Relaxed point defects in TeAl7Cu24 (Pm-3m)

Each is one defect in a periodic cell, named by the atoms that it adds and removes. Nearby atoms may have rearranged, and its site needn't be the most stable one. Unless it was free, the lattice is the bulk crystal's, which may come from another functional.

Al in place of one Te atom (Al15Cu48Te), relaxed in r2SCAN:
64
Lattice="-7.2832 -7.2832 0 0 7.2832 7.2832 -7.2832 0 -7.2832" pbc="T T T"
Cu -7.283 -1.885 -5.398
Cu -5.398 0 -5.398
Al -10.925 -3.642 -3.642
Al -7.283 -3.642 -3.642
Cu -9.107 -1.824 -3.63
Cu -5.459 -1.824 -3.63
Al -7.283 0 -3.61
Al -3.642 0 -3.642
Cu -9.107 1.824 -3.63
Cu -5.459 1.824 -3.63
Cu -7.283 -5.398 -1.885
Cu -1.885 0 -1.885
Cu -9.107 -3.63 -1.824
Cu -5.459 -3.63 -1.824
Cu -10.913 -1.824 -1.824
Cu -7.283 -1.815 -1.815
Cu -3.653 -1.824 -1.824
Cu -9.098 0 -1.815
Cu -5.468 0 -1.815
Cu -10.913 1.824 -1.824
Cu -7.283 1.815 -1.815
Cu -3.653 1.824 -1.824
Cu -9.107 3.63 -1.824
Cu -5.459 3.63 -1.824
Cu -5.398 -5.398 0
Al -7.283 -3.61 0
Al -3.642 -3.642 0
Cu -1.885 -1.885 0
Cu -9.098 -1.815 0
Cu -5.468 -1.815 0
Al -10.893 0 0
Al -7.283 0 0
Al -3.673 0 0
Te 0 0 0
Cu -9.098 1.815 0
Cu -5.468 1.815 0
Cu -1.885 1.885 0
Al -7.283 3.61 0
Al -3.642 3.642 0
Cu -5.398 5.398 0
Cu -9.107 -3.63 1.824
Cu -5.459 -3.63 1.824
Cu -10.913 -1.824 1.824
Cu -7.283 -1.815 1.815
Cu -3.653 -1.824 1.824
Cu -9.098 0 1.815
Cu -5.468 0 1.815
Cu -10.913 1.824 1.824
Cu -7.283 1.815 1.815
Cu -3.653 1.824 1.824
Cu -9.107 3.63 1.824
Cu -5.459 3.63 1.824
Cu -1.885 0 1.885
Cu 0 1.885 1.885
Cu -9.107 -1.824 3.63
Cu -5.459 -1.824 3.63
Al -7.283 0 3.61
Al -3.642 0 3.642
Cu -9.107 1.824 3.63
Cu -5.459 1.824 3.63
Al -3.642 3.642 3.642
Al 0 3.642 3.642
Cu -5.398 0 5.398
Cu 0 5.398 5.398

One Te vacancy (Al14Cu48Te), relaxed in r2SCAN:
63
Lattice="-7.2832 -7.2832 0 0 7.2832 7.2832 -7.2832 0 -7.2832" pbc="T T T"
Cu -10.923 -5.461 -5.461
Cu -7.292 -1.886 -5.397
Cu -5.422 0 -5.405
Al -10.925 -3.642 -3.642
Al -7.283 -3.642 -3.642
Cu -9.107 -1.822 -3.629
Cu -5.461 -1.821 -3.626
Al -7.279 0 -3.6
Al -3.645 0 -3.645
Cu -9.107 1.822 -3.629
Cu -5.461 1.821 -3.626
Cu -7.292 -5.397 -1.886
Cu -1.919 0 -1.878
Cu -9.107 -3.629 -1.822
Cu -5.461 -3.626 -1.821
Cu -10.923 -1.822 -1.822
Cu -7.263 -1.809 -1.809
Cu -3.652 -1.815 -1.815
Cu -9.093 0 -1.81
Cu -5.411 0 -1.782
Cu -7.263 1.809 -1.809
Cu -3.652 1.815 -1.815
Cu -9.107 3.629 -1.822
Cu -5.461 3.626 -1.821
Cu -5.422 -5.405 0
Al -7.279 -3.6 0
Al -3.645 -3.645 0
Cu -1.919 -1.878 0
Cu -9.093 -1.81 0
Cu -5.411 -1.782 0
Al -10.907 0 0
Al -7.254 0 0
Te -0.067 0 0
Cu -9.093 1.81 0
Cu -5.411 1.782 0
Cu -1.919 1.878 0
Al -7.279 3.6 0
Al -3.645 3.645 0
Cu -5.422 5.405 0
Cu -9.107 -3.629 1.822
Cu -5.461 -3.626 1.821
Cu -7.263 -1.809 1.809
Cu -3.652 -1.815 1.815
Cu -9.093 0 1.81
Cu -5.411 0 1.782
Cu -7.263 1.809 1.809
Cu -3.652 1.815 1.815
Cu -9.107 3.629 1.822
Cu -5.461 3.626 1.821
Cu -3.64 5.461 1.822
Cu -1.919 0 1.878
Cu -0.009 1.886 1.886
Cu -9.107 -1.822 3.629
Cu -5.461 -1.821 3.626
Al -7.279 0 3.6
Al -3.645 0 3.645
Cu -9.107 1.822 3.629
Cu -5.461 1.821 3.626
Al -3.642 3.642 3.642
Al 0 3.642 3.642
Cu -5.422 0 5.405
Cu -0.009 5.397 5.397
Cu -3.64 1.822 5.461
